Relaxed structures from a DFT study of cyclo[C(CH2)CHCHCHCHCH] adsorbed on Mo(110) precovered with 9.1 O per nm²

They can include metastable forms and reference structures, such as a clean host or a free molecule. Learned potentials proposed many of the starting structures, and made any amorphous part.

A slab (C7H7Mo100O16), relaxed in rev-vdW-DF2 with the first 50 atoms held:
130
Lattice="13.6343 0 0 -4.5448 12.8545 0 0 0 22.5" pbc="T T F"
Mo 0 0 6
Mo 2.727 0 6
Mo 5.454 0 6
Mo 8.181 0 6
Mo 10.907 0 6
Mo -0.909 2.571 6
Mo 1.818 2.571 6
Mo 4.545 2.571 6
Mo 7.272 2.571 6
Mo 9.998 2.571 6
Mo -1.818 5.142 6
Mo 0.909 5.142 6
Mo 3.636 5.142 6
Mo 6.363 5.142 6
Mo 9.089 5.142 6
Mo -2.727 7.713 6
Mo 0 7.713 6
Mo 2.727 7.713 6
Mo 5.454 7.713 6
Mo 8.181 7.713 6
Mo -3.636 10.284 6
Mo -0.909 10.284 6
Mo 1.818 10.284 6
Mo 4.545 10.284 6
Mo 7.272 10.284 6
Mo 0.909 1.286 8.226
Mo 3.636 1.286 8.226
Mo 6.363 1.286 8.226
Mo 9.089 1.286 8.226
Mo 11.816 1.286 8.226
Mo 0 3.856 8.226
Mo 2.727 3.856 8.226
Mo 5.454 3.856 8.226
Mo 8.181 3.856 8.226
Mo 10.907 3.856 8.226
Mo -0.909 6.427 8.226
Mo 1.818 6.427 8.226
Mo 4.545 6.427 8.226
Mo 7.272 6.427 8.226
Mo 9.999 6.427 8.226
Mo -1.818 8.998 8.226
Mo 0.909 8.998 8.226
Mo 3.636 8.998 8.226
Mo 6.363 8.998 8.226
Mo 9.089 8.998 8.226
Mo -2.727 11.569 8.226
Mo 0 11.569 8.226
Mo 2.727 11.569 8.226
Mo 5.454 11.569 8.226
Mo 8.181 11.569 8.226
Mo 2.712 0.086 10.445
Mo 4.551 2.602 10.449
Mo 1.802 2.651 10.444
Mo 6.38 5.107 10.435
Mo 8.215 7.647 10.445
Mo 5.467 7.671 10.441
Mo 4.54 10.255 10.412
Mo 3.626 12.844 10.429
Mo 5.455 0.046 10.482
Mo 10 2.49 10.475
Mo -0.904 2.562 10.466
Mo 7.253 2.565 10.458
Mo 9.107 5.068 10.477
Mo 11.813 5.133 10.456
Mo 0.894 5.214 10.451
Mo 3.657 5.151 10.489
Mo -2.716 7.702 10.455
Mo 2.708 7.747 10.479
Mo -0.021 7.79 10.472
Mo 7.279 10.203 10.464
Mo -3.622 10.274 10.474
Mo 1.813 10.321 10.487
Mo -0.92 10.371 10.471
Mo -4.536 12.848 10.46
Mo 6.362 12.771 10.466
Mo 3.555 1.417 12.637
Mo 4.586 6.44 12.595
Mo 2.739 11.51 12.641
Mo -2.846 11.913 12.649
Mo 11.914 0.906 12.678
Mo 6.357 1.242 12.684
Mo 9.085 1.205 12.684
Mo 0.814 1.602 12.65
Mo 11.023 3.484 12.677
Mo 8.225 3.742 12.679
Mo 2.665 3.963 12.723
Mo -0.068 4.185 12.666
Mo 10.104 6.09 12.691
Mo 7.344 6.367 12.683
Mo 1.797 6.522 12.688
Mo -0.944 6.743 12.678
Mo 9.22 8.638 12.671
Mo 3.665 8.968 12.656
Mo 6.399 8.957 12.661
Mo 0.819 9.132 12.74
Mo -1.887 9.342 12.668
Mo 8.278 11.188 12.697
Mo 5.441 11.506 12.669
Mo -0.122 11.721 12.72
Mo 5.433 3.841 12.81
O -0.871 2.53 13.677
O -1.729 5.099 13.687
O -2.712 7.705 13.694
O -3.644 10.312 13.697
O -4.516 12.838 13.685
O 5.898 5.638 13.846
O 3.312 7.329 13.841
O 1.431 12.456 13.84
O 10.418 0.245 13.876
O 9.534 2.794 13.888
O 8.63 5.329 13.884
O 0.518 7.496 13.919
O 7.672 8 13.89
O 2.366 9.913 13.853
O -0.487 10.153 13.942
O 6.774 10.552 13.875
C 1.505 4.537 14.701
C 4.971 1.99 14.847
C 2.511 2.208 14.751
C 3.674 1.365 14.894
C 2.639 3.651 14.901
C 3.95 4.222 14.949
H 1.537 1.774 15.032
C 5.126 3.408 15.017
H 0.526 4.116 14.99
H 5.822 1.37 15.148
H 1.625 5.548 15.112
H 4.028 5.278 15.21
H 3.572 0.365 15.319
H 6.028 3.8 15.489

A slab (C7H7Mo100O16), relaxed in rev-vdW-DF2 with the first 50 atoms held:
130
Lattice="13.6343 0 0 -4.5448 12.8545 0 0 0 22.5" pbc="T T F"
Mo 0 0 6
Mo 2.727 0 6
Mo 5.454 0 6
Mo 8.181 0 6
Mo 10.907 0 6
Mo -0.909 2.571 6
Mo 1.818 2.571 6
Mo 4.545 2.571 6
Mo 7.272 2.571 6
Mo 9.998 2.571 6
Mo -1.818 5.142 6
Mo 0.909 5.142 6
Mo 3.636 5.142 6
Mo 6.363 5.142 6
Mo 9.089 5.142 6
Mo -2.727 7.713 6
Mo 0 7.713 6
Mo 2.727 7.713 6
Mo 5.454 7.713 6
Mo 8.181 7.713 6
Mo -3.636 10.284 6
Mo -0.909 10.284 6
Mo 1.818 10.284 6
Mo 4.545 10.284 6
Mo 7.272 10.284 6
Mo 0.909 1.286 8.226
Mo 3.636 1.286 8.226
Mo 6.363 1.286 8.226
Mo 9.089 1.286 8.226
Mo 11.816 1.286 8.226
Mo 0 3.856 8.226
Mo 2.727 3.856 8.226
Mo 5.454 3.856 8.226
Mo 8.181 3.856 8.226
Mo 10.907 3.856 8.226
Mo -0.909 6.427 8.226
Mo 1.818 6.427 8.226
Mo 4.545 6.427 8.226
Mo 7.272 6.427 8.226
Mo 9.999 6.427 8.226
Mo -1.818 8.998 8.226
Mo 0.909 8.998 8.226
Mo 3.636 8.998 8.226
Mo 6.363 8.998 8.226
Mo 9.089 8.998 8.226
Mo -2.727 11.569 8.226
Mo 0 11.569 8.226
Mo 2.727 11.569 8.226
Mo 5.454 11.569 8.226
Mo 8.181 11.569 8.226
Mo 2.717 0.035 10.448
Mo 4.537 2.547 10.393
Mo 9.983 2.585 10.449
Mo 3.637 5.094 10.45
Mo -1.818 5.22 10.449
Mo 2.719 7.693 10.445
Mo 1.828 10.263 10.442
Mo 10.897 0.01 10.467
Mo -0.017 0.071 10.471
Mo 7.285 2.525 10.509
Mo -0.925 2.649 10.451
Mo 1.816 2.593 10.453
Mo 6.372 5.069 10.451
Mo 0.91 5.173 10.461
Mo 9.073 5.155 10.467
Mo 5.451 7.631 10.472
Mo 0.018 7.737 10.457
Mo 8.151 7.715 10.462
Mo 10.876 7.78 10.492
Mo 4.55 10.22 10.474
Mo -0.899 10.308 10.473
Mo 7.259 10.288 10.46
Mo -3.655 10.359 10.459
Mo 0.917 12.841 10.477
Mo 3.662 12.803 10.467
Mo 3.608 1.241 12.64
Mo 6.402 1.242 12.617
Mo 11.722 1.637 12.645
Mo 2.738 3.802 12.574
Mo -0.012 11.556 12.591
Mo 9.155 1.014 12.685
Mo 0.807 1.364 12.67
Mo 5.37 3.717 12.723
Mo 0.009 3.932 12.73
Mo 10.937 4.209 12.652
Mo 1.831 6.399 12.666
Mo 4.535 6.362 12.666
Mo -0.96 6.55 12.698
Mo 9.861 6.678 12.651
Mo 6.444 8.658 12.676
Mo 3.691 8.91 12.665
Mo 0.923 8.97 12.73
Mo -1.933 9.071 12.676
Mo 8.961 9.349 12.658
Mo 5.518 11.256 12.674
Mo 2.725 11.492 12.727
Mo -2.753 11.64 12.743
Mo 8.084 11.896 12.681
Mo 8.315 3.687 12.755
Mo 7.266 6.061 12.771
O 10.845 0.026 13.684
O 10.073 2.644 13.661
O 8.279 7.669 13.689
O 7.295 10.26 13.698
O 7.632 0.293 13.891
O -0.407 2.323 13.924
O 1.503 4.778 13.856
O -1.345 4.914 13.917
O 0.517 7.369 13.883
O -2.341 7.456 13.864
O 4.939 7.933 13.904
O -3.171 10.019 13.924
O 4.047 10.487 13.892
O 1.248 10.608 13.874
O -1.266 12.518 13.874
O -4.08 12.643 13.908
C 3.966 3.121 14.59
C 6.434 2.893 14.823
C 5.441 5.147 14.762
H 3.892 2.07 14.932
C 7.756 3.47 14.949
C 5.272 3.716 14.882
H 3.122 3.707 14.987
C 7.887 4.901 15.006
H 4.554 5.755 15.012
C 6.74 5.756 14.971
H 6.312 1.832 15.081
H 8.557 2.857 15.364
H 8.829 5.318 15.368
H 6.799 6.755 15.404

A slab (C7H7Mo100O16), relaxed in rev-vdW-DF2 with the first 50 atoms held:
130
Lattice="13.6343 0 0 -4.5448 12.8545 0 0 0 22.5" pbc="T T F"
Mo 0 0 6
Mo 2.727 0 6
Mo 5.454 0 6
Mo 8.181 0 6
Mo 10.907 0 6
Mo -0.909 2.571 6
Mo 1.818 2.571 6
Mo 4.545 2.571 6
Mo 7.272 2.571 6
Mo 9.998 2.571 6
Mo -1.818 5.142 6
Mo 0.909 5.142 6
Mo 3.636 5.142 6
Mo 6.363 5.142 6
Mo 9.089 5.142 6
Mo -2.727 7.713 6
Mo 0 7.713 6
Mo 2.727 7.713 6
Mo 5.454 7.713 6
Mo 8.181 7.713 6
Mo -3.636 10.284 6
Mo -0.909 10.284 6
Mo 1.818 10.284 6
Mo 4.545 10.284 6
Mo 7.272 10.284 6
Mo 0.909 1.286 8.226
Mo 3.636 1.286 8.226
Mo 6.363 1.286 8.226
Mo 9.089 1.286 8.226
Mo 11.816 1.286 8.226
Mo 0 3.856 8.226
Mo 2.727 3.856 8.226
Mo 5.454 3.856 8.226
Mo 8.181 3.856 8.226
Mo 10.907 3.856 8.226
Mo -0.909 6.427 8.226
Mo 1.818 6.427 8.226
Mo 4.545 6.427 8.226
Mo 7.272 6.427 8.226
Mo 9.999 6.427 8.226
Mo -1.818 8.998 8.226
Mo 0.909 8.998 8.226
Mo 3.636 8.998 8.226
Mo 6.363 8.998 8.226
Mo 9.089 8.998 8.226
Mo -2.727 11.569 8.226
Mo 0 11.569 8.226
Mo 2.727 11.569 8.226
Mo 5.454 11.569 8.226
Mo 8.181 11.569 8.226
Mo 1.829 2.521 10.442
Mo 4.559 2.494 10.44
Mo 0.916 5.112 10.427
Mo 0.004 7.705 10.444
Mo -3.636 10.309 10.45
Mo -0.931 10.291 10.437
Mo -1.805 12.815 10.424
Mo 0.005 0.02 10.472
Mo 8.154 0.012 10.46
Mo 10.881 0.092 10.459
Mo -0.905 2.603 10.475
Mo 7.255 2.579 10.459
Mo 9.986 2.661 10.465
Mo 3.627 5.062 10.467
Mo 6.335 5.149 10.472
Mo -1.806 5.182 10.48
Mo 9.07 5.227 10.47
Mo 2.728 7.643 10.473
Mo 5.423 7.723 10.465
Mo -2.725 7.753 10.471
Mo 8.144 7.783 10.456
Mo 1.811 10.222 10.47
Mo 4.519 10.292 10.47
Mo 7.247 10.366 10.471
Mo 0.918 12.79 10.462
Mo 0.949 1.244 12.609
Mo 3.637 1.25 12.646
Mo 5.582 3.559 12.642
Mo 2.77 3.814 12.628
Mo 0.888 8.948 12.615
Mo 6.45 0.995 12.661
Mo 11.789 1.385 12.743
Mo 9.001 1.692 12.675
Mo 0.025 3.798 12.655
Mo 10.832 3.977 12.731
Mo 8.095 4.265 12.699
Mo 4.616 6.132 12.678
Mo -0.909 6.355 12.651
Mo 1.803 6.352 12.682
Mo 9.9 6.56 12.73
Mo 7.149 6.802 12.672
Mo 3.658 8.717 12.705
Mo -1.853 8.934 12.653
Mo 8.979 9.117 12.701
Mo 6.226 9.359 12.678
Mo 2.777 11.271 12.687
Mo -0.005 11.473 12.709
Mo 8.063 11.68 12.672
Mo 5.302 11.983 12.671
Mo -2.715 11.535 12.763
O 8.142 0.066 13.692
O 7.21 2.632 13.686
O 6.3 5.169 13.701
O 5.379 7.767 13.707
O 4.45 10.348 13.696
O -0.308 2.166 13.865
O 10.445 2.351 13.932
O -1.253 4.744 13.866
O 9.519 4.94 13.942
O 3.129 5.321 13.884
O -2.183 7.323 13.86
O 8.58 7.513 13.932
O 2.128 7.96 13.867
O -3.205 9.83 13.867
O 7.681 10.116 13.897
O 6.801 12.623 13.914
C 4.82 0.389 14.719
C 1.064 10.833 14.678
C 2.399 0.886 14.832
C 3.757 1.343 14.905
C -1.353 11.398 14.943
C 0.015 11.824 14.879
H 5.838 0.732 14.974
H 2.082 11.165 14.964
C -2.45 12.321 14.956
H 1.62 1.591 15.142
H 0.863 9.842 15.108
H 3.986 2.336 15.296
H -1.544 10.373 15.259
H -3.375 12.026 15.457

A slab (C7H7Mo100O16), relaxed in rev-vdW-DF2 with the first 50 atoms held:
130
Lattice="13.6343 0 0 -4.5448 12.8545 0 0 0 22.5" pbc="T T F"
Mo 0 0 6
Mo 2.727 0 6
Mo 5.454 0 6
Mo 8.181 0 6
Mo 10.907 0 6
Mo -0.909 2.571 6
Mo 1.818 2.571 6
Mo 4.545 2.571 6
Mo 7.272 2.571 6
Mo 9.998 2.571 6
Mo -1.818 5.142 6
Mo 0.909 5.142 6
Mo 3.636 5.142 6
Mo 6.363 5.142 6
Mo 9.089 5.142 6
Mo -2.727 7.713 6
Mo 0 7.713 6
Mo 2.727 7.713 6
Mo 5.454 7.713 6
Mo 8.181 7.713 6
Mo -3.636 10.284 6
Mo -0.909 10.284 6
Mo 1.818 10.284 6
Mo 4.545 10.284 6
Mo 7.272 10.284 6
Mo 0.909 1.286 8.226
Mo 3.636 1.286 8.226
Mo 6.363 1.286 8.226
Mo 9.089 1.286 8.226
Mo 11.816 1.286 8.226
Mo 0 3.856 8.226
Mo 2.727 3.856 8.226
Mo 5.454 3.856 8.226
Mo 8.181 3.856 8.226
Mo 10.907 3.856 8.226
Mo -0.909 6.427 8.226
Mo 1.818 6.427 8.226
Mo 4.545 6.427 8.226
Mo 7.272 6.427 8.226
Mo 9.999 6.427 8.226
Mo -1.818 8.998 8.226
Mo 0.909 8.998 8.226
Mo 3.636 8.998 8.226
Mo 6.363 8.998 8.226
Mo 9.089 8.998 8.226
Mo -2.727 11.569 8.226
Mo 0 11.569 8.226
Mo 2.727 11.569 8.226
Mo 5.454 11.569 8.226
Mo 8.181 11.569 8.226
Mo 8.163 0.067 10.447
Mo 7.264 2.642 10.448
Mo 12.714 2.567 10.431
Mo -1.802 5.1 10.418
Mo 6.347 5.222 10.44
Mo 10.916 7.672 10.432
Mo 10.001 10.261 10.417
Mo 9.076 12.85 10.424
Mo 10.901 0.048 10.491
Mo 1.818 2.504 10.473
Mo 4.546 2.575 10.468
Mo 9.986 2.605 10.495
Mo 0.925 5.074 10.472
Mo 3.625 5.146 10.451
Mo 9.106 5.155 10.463
Mo 0.012 7.628 10.474
Mo 2.733 7.706 10.466
Mo 8.176 7.738 10.483
Mo 5.438 7.794 10.474
Mo -0.906 10.205 10.467
Mo 1.807 10.265 10.46
Mo 7.279 10.322 10.483
Mo 4.532 10.364 10.47
Mo -1.817 12.784 10.47
Mo 0.912 12.844 10.477
Mo 11.822 1.217 12.647
Mo 5.352 4.187 12.643
Mo 10.064 6.375 12.584
Mo 9.14 8.976 12.64
Mo 2.655 11.899 12.645
Mo 3.724 0.907 12.698
Mo 0.907 1.221 12.664
Mo 6.23 1.648 12.653
Mo 2.806 3.492 12.695
Mo -0.025 3.796 12.709
Mo 10.921 3.844 12.677
Mo 8.037 4.014 12.677
Mo 1.938 6.074 12.693
Mo -0.871 6.384 12.679
Mo 7.27 6.523 12.687
Mo 4.53 6.75 12.679
Mo 1.036 8.657 12.69
Mo -1.785 8.96 12.678
Mo 6.3 9.129 12.742
Mo 3.576 9.334 12.667
Mo 0.115 11.233 12.691
Mo -2.721 11.512 12.669
Mo 8.187 11.524 12.654
Mo 5.373 11.699 12.742
Mo 8.938 1.431 12.766
O 5.439 0.028 13.701
O 4.582 2.569 13.681
O 3.706 5.111 13.686
O 2.739 7.705 13.692
O 1.814 10.295 13.697
O 8.828 7.347 13.808
O 2.209 0.258 13.886
O 1.31 2.815 13.885
O 0.413 5.415 13.908
O 6.007 7.456 13.939
O -0.498 7.977 13.888
O 7.86 9.919 13.861
O 5.006 10.073 13.946
O -1.414 10.545 13.888
O 6.908 12.521 13.875
O 4.047 12.609 13.943
C 11.899 3.175 14.72
C 10.461 3.31 14.835
C 9.854 4.616 14.76
C 9.608 2.128 14.878
C 8.178 2.279 14.895
C 8.403 4.743 14.896
H 12.277 2.167 14.966
C 7.585 3.599 14.964
H 10.453 5.467 15.107
H -1.118 3.951 15.188
H 8.007 5.706 15.221
H 10.037 1.213 15.297
H 7.585 1.442 15.276
H 6.552 3.694 15.307
